Relaxed structures: R-3m RbHoSe2(10-14) on Pnnm InS(010)

3 cells of RbHoSe2(10-14) on 6 of InS(010), with [3-2-1-1] along [201]; the film is strained by −3.4% and −5.0% in the plane and +1.2% along its normal. The learned potential PET-MAD placed the film on the substrate, for up to three pairs of terminations. DFT then relaxed up to 6 Å on each side of the interface, with the rest of the substrate held and the rest of the film rigid, and the same atoms of each slab alone.

The interface (18 Ho, 60 In, 18 Rb, 60 S and 36 Se atoms), relaxed in r2SCAN+rVV10:
192
Lattice="3.9544 8.9754 0 -11.8632 0 0 0 0 60.48" pbc="T T F"
S -9.901 1.839 7.725
S -5.947 1.839 7.725
S -1.993 1.839 7.725
S -5.947 6.327 7.725
S -1.993 6.327 7.725
S 1.962 6.327 7.725
In -7.928 0.785 8.709
In -3.974 0.785 8.709
In -0.019 0.785 8.709
In -7.928 5.273 8.709
In -3.974 5.273 8.709
In -0.019 5.273 8.709
In -7.908 3.924 11.136
In -3.953 3.924 11.136
In 0.001 3.924 11.136
In -7.908 8.412 11.136
In -3.953 8.412 11.136
In 0.001 8.412 11.136
S -9.886 2.329 11.472
S -5.932 2.329 11.472
S -1.977 2.329 11.472
S -5.932 6.816 11.472
S -1.977 6.816 11.472
S 1.977 6.816 11.472
S -7.909 0.085 13.569
S -3.954 0.085 13.569
S 0 0.085 13.569
S -7.909 4.572 13.569
S -3.954 4.572 13.569
S 0 4.572 13.569
In -9.886 1.684 13.929
In -5.932 1.684 13.929
In -1.977 1.684 13.929
In -5.932 6.171 13.929
In -1.977 6.171 13.929
In 1.977 6.171 13.929
In -9.886 2.804 16.479
In -5.932 2.804 16.479
In -1.977 2.804 16.479
In -5.932 7.292 16.479
In -1.977 7.292 16.479
In 1.977 7.292 16.479
S -7.909 4.403 16.84
S -3.954 4.403 16.84
S 0 4.403 16.84
S -7.909 8.891 16.84
S -3.954 8.891 16.84
S 0 8.891 16.84
S -9.886 2.159 18.919
S -5.932 2.159 18.919
S -1.977 2.159 18.919
S -5.932 6.647 18.919
S -1.977 6.647 18.919
S 1.977 6.647 18.919
In -7.909 0.56 19.279
In -3.954 0.56 19.279
In 0 0.56 19.279
In -7.909 5.048 19.279
In -3.954 5.048 19.279
In 0 5.048 19.279
In -7.909 3.928 21.829
In -3.954 3.928 21.829
In 0 3.928 21.829
In -7.909 8.415 21.829
In -3.954 8.415 21.829
In 0 8.415 21.829
S -9.886 2.328 22.19
S -5.932 2.328 22.19
S -1.977 2.328 22.19
S -5.932 6.816 22.19
S -1.977 6.816 22.19
S 1.977 6.816 22.19
S -7.909 0.085 24.268
S -3.954 0.085 24.268
S 0 0.085 24.268
S -7.909 4.572 24.268
S -3.954 4.572 24.268
S 0 4.572 24.268
In -9.886 1.684 24.629
In -5.932 1.684 24.629
In -1.977 1.684 24.629
In -5.932 6.171 24.629
In -1.977 6.171 24.629
In 1.977 6.171 24.629
In -9.886 2.804 27.179
In -5.932 2.804 27.179
In -1.977 2.804 27.179
In -5.932 7.292 27.179
In -1.977 7.292 27.179
In 1.977 7.292 27.179
S -7.909 4.403 27.54
S -3.954 4.403 27.54
S 0 4.403 27.54
S -7.909 8.891 27.54
S -3.954 8.891 27.54
S 0 8.891 27.54
S -6.103 2.101 29.635
S 2.054 6.423 29.583
S -5.913 6.636 29.591
S -9.958 2.154 29.65
S -2.053 2.275 29.681
S -1.857 6.566 29.66
In -4.043 0.715 29.953
In -0.102 0.657 29.952
In -7.738 4.783 29.954
In 0.058 4.756 30.008
In -8.146 0.388 30.094
In -3.926 5.015 30.059
In 3.038 7.668 31.701
In -0.862 7.911 31.91
In -7.301 4.121 32.558
In 0.667 4.278 32.664
In -3.359 4.698 32.827
In -4.893 8.463 32.864
S -6.995 6.686 33.039
S 1.104 6.876 33.106
S -2.7 7.266 33.44
S -9.288 2.963 33.533
S -5.258 3.239 33.532
S -1.355 3.745 33.91
Se -5.534 8.65 35.383
Rb 2.901 8.084 35.695
Rb -6.434 5.153 36.112
Rb -3.643 2.061 36.162
Se -3.303 5.381 36.416
Ho -9.548 2.33 36.497
Se -0.384 2.172 36.556
Ho -0.582 4.957 36.632
Ho -2.943 8.103 36.559
Se -6.814 1.927 36.739
Se -9.622 5.045 36.709
Se -0.258 7.798 36.664
Rb -6.392 7.844 39.083
Se -9.676 2.07 39.313
Se -3.166 8.069 39.324
Se -0.522 5.05 39.413
Ho -6.925 1.903 39.573
Ho -9.602 4.872 39.599
Ho -0.36 7.855 39.58
Rb -1 1.839 39.716
Rb -3.694 4.85 39.662
Se -4.179 1.647 39.824
Se -6.85 4.69 39.812
Se 2.379 7.64 39.824
Se -7.081 1.774 42.453
Se -9.718 4.766 42.453
Se -0.491 7.757 42.453
Rb -10.243 1.568 42.701
Ho -4.313 1.571 42.7
Ho -6.949 4.563 42.7
Rb -1.016 4.56 42.701
Rb -3.652 7.552 42.701
Ho 2.277 7.555 42.7
Se -1.542 1.364 42.948
Se -4.178 4.356 42.948
Se -6.815 7.347 42.948
Se -4.421 1.496 45.578
Se -7.057 4.488 45.578
Se 2.17 7.48 45.578
Rb -7.582 1.291 45.826
Ho -1.653 1.294 45.825
Ho -4.289 4.285 45.825
Rb 1.644 4.283 45.826
Ho -6.926 7.277 45.825
Rb -0.992 7.274 45.826
Se -10.745 1.086 46.073
Se -1.518 4.078 46.073
Se -4.155 7.07 46.073
Se -1.736 1.215 48.738
Se -4.372 4.207 48.738
Se -7.008 7.199 48.738
Ho -10.86 0.993 48.972
Ho -1.633 3.985 48.972
Ho -4.269 6.977 48.972
Se -8.053 0.831 49.112
Rb -4.866 1.054 49.092
Se 1.174 3.823 49.112
Rb -7.503 4.046 49.092
Se -1.462 6.814 49.112
Rb 1.724 7.038 49.092
Ho -8.08 0.815 51.88
Se -10.884 0.977 51.882
Ho 1.147 3.806 51.88
Se -1.657 3.969 51.882
Ho -1.489 6.798 51.88
Se -4.293 6.96 51.882
Se -5.413 0.521 52.485
Se -8.05 3.513 52.485
Se 1.177 6.504 52.485
Rb -2.181 0.784 52.649
Rb -4.817 3.776 52.649
Rb -7.453 6.768 52.649

The strained slab of R-3m RbHoSe2(10-14) alone (18 Ho, 18 Rb and 36 Se atoms), relaxed in r2SCAN+rVV10:
72
Lattice="3.9544 8.9754 0 -11.8632 0 0 0 0 30.24" pbc="T T F"
Rb -3.769 2.095 6.812
Rb -6.406 5.082 6.754
Rb 2.818 8.08 6.776
Se -0.524 2.369 6.948
Se -3.161 5.361 6.949
Se -5.798 8.352 6.944
Se -6.939 1.891 7.553
Ho -9.733 2.064 7.566
Se -9.573 4.883 7.553
Ho -0.505 5.056 7.566
Se -0.348 7.873 7.554
Ho -3.143 8.048 7.565
Rb -1.09 1.813 10.337
Se -9.758 2.047 10.298
Rb -3.73 4.809 10.334
Se -0.532 5.039 10.298
Rb -6.367 7.796 10.328
Se -3.168 8.033 10.298
Ho -6.962 1.877 10.45
Ho -9.598 4.868 10.45
Ho -0.372 7.86 10.45
Se -4.229 1.645 10.679
Se -6.867 4.636 10.681
Se 2.36 7.628 10.681
Se -7.083 1.774 13.325
Se -9.72 4.766 13.325
Se -0.493 7.758 13.325
Rb -10.245 1.569 13.573
Ho -4.315 1.571 13.572
Ho -6.952 4.563 13.572
Rb -1.018 4.56 13.573
Rb -3.654 7.552 13.573
Ho 2.275 7.555 13.572
Se -1.544 1.364 13.82
Se -4.181 4.356 13.82
Se -6.817 7.348 13.82
Se -4.423 1.496 16.45
Se -7.059 4.488 16.45
Se 2.167 7.48 16.45
Rb -7.585 1.291 16.698
Ho -1.655 1.294 16.697
Ho -4.291 4.286 16.697
Rb 1.642 4.283 16.698
Ho -6.928 7.277 16.697
Rb -0.994 7.275 16.698
Se -10.747 1.087 16.945
Se -1.52 4.078 16.945
Se -4.156 7.07 16.945
Se -1.738 1.216 19.61
Se -4.374 4.207 19.61
Se -7.01 7.199 19.61
Ho -10.862 0.993 19.844
Ho -1.635 3.985 19.844
Ho -4.271 6.977 19.844
Se -8.055 0.831 19.984
Rb -4.868 1.054 19.964
Se 1.172 3.823 19.984
Rb -7.505 4.046 19.964
Se -1.464 6.815 19.984
Rb 1.722 7.038 19.964
Ho -8.082 0.815 22.752
Se -10.886 0.977 22.754
Ho 1.145 3.807 22.752
Se -1.659 3.969 22.754
Ho -1.491 6.798 22.752
Se -4.295 6.961 22.754
Se -5.415 0.521 23.357
Se -8.052 3.513 23.357
Se 1.175 6.505 23.357
Rb -2.183 0.785 23.521
Rb -4.819 3.776 23.521
Rb -7.455 6.768 23.521
